Relaxed structures from a DFT study of H2Se adsorbed on Ru(0001), with a full layer of H in fcc hollows

They can include metastable forms and reference structures, such as a clean host or a free molecule. Learned potentials proposed many of the starting structures, and made any amorphous part.

A slab (H18Ru64Se), relaxed in r2SCAN+rVV10 with the first 32 atoms held:
83
Lattice="10.788 0 0 -5.394 9.3427 0 0 0 24" pbc="T T F"
Ru 0 1.557 5
Ru 2.697 1.557 5
Ru 5.394 1.557 5
Ru 8.091 1.557 5
Ru -1.349 3.893 5
Ru 1.349 3.893 5
Ru 4.045 3.893 5
Ru 6.743 3.893 5
Ru -2.697 6.229 5
Ru 0 6.229 5
Ru 2.697 6.229 5
Ru 5.394 6.229 5
Ru -4.045 8.564 5
Ru -1.349 8.564 5
Ru 1.349 8.564 5
Ru 4.045 8.564 5
Ru 1.349 0.779 7.126
Ru 4.045 0.779 7.126
Ru 6.743 0.779 7.126
Ru 9.44 0.779 7.126
Ru 0 3.114 7.126
Ru 2.697 3.114 7.126
Ru 5.394 3.114 7.126
Ru 8.091 3.114 7.126
Ru -1.349 5.45 7.126
Ru 1.349 5.45 7.126
Ru 4.045 5.45 7.126
Ru 6.743 5.45 7.126
Ru -2.697 7.786 7.126
Ru 0 7.786 7.126
Ru 2.697 7.786 7.126
Ru 5.394 7.786 7.126
Ru 0.005 1.554 9.233
Ru 2.702 1.554 9.232
Ru 5.399 1.554 9.233
Ru 8.096 1.555 9.232
Ru -1.344 3.89 9.232
Ru 1.353 3.89 9.232
Ru 4.051 3.89 9.231
Ru 6.747 3.89 9.232
Ru -2.692 6.226 9.233
Ru 0.005 6.226 9.232
Ru 2.702 6.226 9.232
Ru 5.399 6.226 9.233
Ru -4.041 8.562 9.233
Ru -1.343 8.562 9.231
Ru 1.353 8.562 9.232
Ru 4.051 8.562 9.232
Ru 1.355 0.774 11.338
Ru 4.053 0.774 11.337
Ru 6.75 0.774 11.337
Ru 9.448 0.774 11.338
Ru 0.007 3.11 11.337
Ru 2.705 3.11 11.337
Ru 5.402 3.11 11.337
Ru 8.098 3.11 11.337
Ru -1.342 5.445 11.337
Ru 1.357 5.446 11.337
Ru 4.053 5.444 11.336
Ru 6.751 5.445 11.338
Ru -2.688 7.782 11.336
Ru 0.007 7.782 11.336
Ru 2.703 7.783 11.336
Ru 5.403 7.783 11.337
H 0.01 0 12.375
H -1.339 2.33 12.373
H 1.36 2.33 12.372
H 4.055 2.329 12.374
H 6.753 2.331 12.373
H -2.686 4.664 12.375
H 0.011 4.667 12.373
H 2.709 4.666 12.374
H 5.4 4.665 12.371
H -4.025 7.003 12.363
H -1.339 7.002 12.373
H 1.359 7.002 12.373
H 4.047 7 12.36
H -2.688 9.336 12.373
H 0.01 9.337 12.373
H 2.709 9.335 12.374
H 4.022 6.095 14.777
Se 5.402 6.439 15.127
H 5.063 6.46 16.556

A slab (H18Ru64Se), relaxed in rev-vdW-DF2 with the first 32 atoms held:
83
Lattice="10.8452 0 0 -5.4226 9.3922 0 0 0 24.1272" pbc="T T F"
Ru 0 1.565 5.027
Ru 2.711 1.565 5.027
Ru 5.423 1.565 5.027
Ru 8.134 1.565 5.027
Ru -1.356 3.914 5.027
Ru 1.356 3.914 5.027
Ru 4.066 3.914 5.027
Ru 6.779 3.914 5.027
Ru -2.711 6.262 5.027
Ru 0 6.262 5.027
Ru 2.711 6.262 5.027
Ru 5.423 6.262 5.027
Ru -4.066 8.609 5.027
Ru -1.356 8.609 5.027
Ru 1.356 8.609 5.027
Ru 4.066 8.609 5.027
Ru 1.356 0.783 7.164
Ru 4.066 0.783 7.164
Ru 6.779 0.783 7.164
Ru 9.49 0.783 7.164
Ru 0 3.131 7.164
Ru 2.711 3.131 7.164
Ru 5.423 3.131 7.164
Ru 8.134 3.131 7.164
Ru -1.356 5.479 7.164
Ru 1.356 5.479 7.164
Ru 4.066 5.479 7.164
Ru 6.779 5.479 7.164
Ru -2.711 7.827 7.164
Ru 0 7.827 7.164
Ru 2.711 7.827 7.164
Ru 5.423 7.827 7.164
Ru 0.005 1.562 9.281
Ru 2.716 1.563 9.281
Ru 5.428 1.563 9.281
Ru 8.139 1.563 9.281
Ru -1.351 3.911 9.28
Ru 1.361 3.911 9.28
Ru 4.072 3.911 9.281
Ru 6.783 3.911 9.281
Ru -2.706 6.259 9.281
Ru 0.005 6.259 9.281
Ru 2.716 6.259 9.281
Ru 5.428 6.259 9.28
Ru -4.061 8.607 9.281
Ru -1.351 8.607 9.281
Ru 1.361 8.607 9.281
Ru 4.072 8.607 9.281
Ru 1.364 0.778 11.396
Ru 4.074 0.779 11.396
Ru 6.786 0.779 11.396
Ru 9.495 0.778 11.396
Ru 0.007 3.128 11.395
Ru 2.719 3.127 11.395
Ru 5.43 3.127 11.396
Ru 8.14 3.127 11.395
Ru -1.349 5.475 11.396
Ru 1.363 5.475 11.396
Ru 4.074 5.475 11.396
Ru 6.785 5.475 11.395
Ru -2.704 7.824 11.396
Ru 0.007 7.823 11.396
Ru 2.718 7.824 11.396
Ru 5.429 7.821 11.394
H -1.347 2.348 12.435
H 1.365 2.348 12.436
H 4.075 2.343 12.441
H 6.789 2.343 12.441
H -2.702 4.691 12.44
H 0.009 4.689 12.442
H 2.721 4.691 12.441
H 5.432 4.691 12.441
H -4.058 7.041 12.441
H -1.347 7.038 12.44
H 1.365 7.038 12.44
H 4.077 7.041 12.441
H -5.414 9.38 12.43
H -2.699 9.386 12.442
H 0.009 9.387 12.44
H 2.718 9.386 12.442
H -0.04 2.587 14.825
Se 0.011 1.161 15.214
H 0.002 1.53 16.65

A slab (H18Ru64Se), relaxed in vdW-DF2 with the first 32 atoms held:
83
Lattice="11.1785 0 0 -5.5893 9.6809 0 0 0 24.8688" pbc="T T F"
Ru 0 1.613 5.181
Ru 2.795 1.613 5.181
Ru 5.589 1.613 5.181
Ru 8.384 1.613 5.181
Ru -1.398 4.034 5.181
Ru 1.398 4.034 5.181
Ru 4.191 4.034 5.181
Ru 6.987 4.034 5.181
Ru -2.795 6.455 5.181
Ru 0 6.455 5.181
Ru 2.795 6.455 5.181
Ru 5.589 6.455 5.181
Ru -4.191 8.874 5.181
Ru -1.398 8.874 5.181
Ru 1.398 8.874 5.181
Ru 4.191 8.874 5.181
Ru 1.398 0.807 7.384
Ru 4.191 0.807 7.384
Ru 6.987 0.807 7.384
Ru 9.782 0.807 7.384
Ru 0 3.227 7.384
Ru 2.795 3.227 7.384
Ru 5.589 3.227 7.384
Ru 8.384 3.227 7.384
Ru -1.398 5.647 7.384
Ru 1.398 5.647 7.384
Ru 4.191 5.647 7.384
Ru 6.987 5.647 7.384
Ru -2.795 8.068 7.384
Ru 0 8.068 7.384
Ru 2.795 8.068 7.384
Ru 5.589 8.068 7.384
Ru 0.006 1.61 9.566
Ru 2.801 1.611 9.566
Ru 5.595 1.61 9.566
Ru 8.389 1.611 9.565
Ru -1.392 4.031 9.565
Ru 1.403 4.031 9.565
Ru 4.198 4.03 9.566
Ru 6.992 4.03 9.566
Ru -2.789 6.451 9.566
Ru 0.006 6.451 9.566
Ru 2.8 6.451 9.566
Ru 5.595 6.451 9.565
Ru -4.186 8.871 9.566
Ru -1.392 8.871 9.566
Ru 1.403 8.871 9.566
Ru 4.197 8.871 9.566
Ru 1.406 0.802 11.746
Ru 4.198 0.803 11.747
Ru 6.994 0.803 11.747
Ru 9.786 0.803 11.745
Ru 0.007 3.225 11.747
Ru 2.802 3.223 11.746
Ru 5.596 3.223 11.747
Ru 8.39 3.223 11.746
Ru -1.391 5.643 11.746
Ru 1.404 5.644 11.746
Ru 4.199 5.644 11.746
Ru 6.993 5.644 11.746
Ru -2.788 8.065 11.747
Ru 0.007 8.064 11.747
Ru 2.801 8.064 11.747
Ru 5.596 8.06 11.744
H -1.389 2.42 12.767
H 1.402 2.42 12.766
H 4.197 2.417 12.769
H 6.994 2.417 12.769
H -2.789 4.837 12.768
H 0.006 4.835 12.771
H 2.802 4.837 12.768
H 5.596 4.836 12.769
H -4.186 7.258 12.77
H -1.391 7.257 12.768
H 1.404 7.257 12.769
H 4.199 7.258 12.77
H -5.584 9.675 12.757
H -2.786 9.676 12.77
H 0.006 9.678 12.768
H 2.799 9.676 12.77
H -0.006 2.221 15.322
Se 0.077 0.797 15.73
H 0.09 1.177 17.166
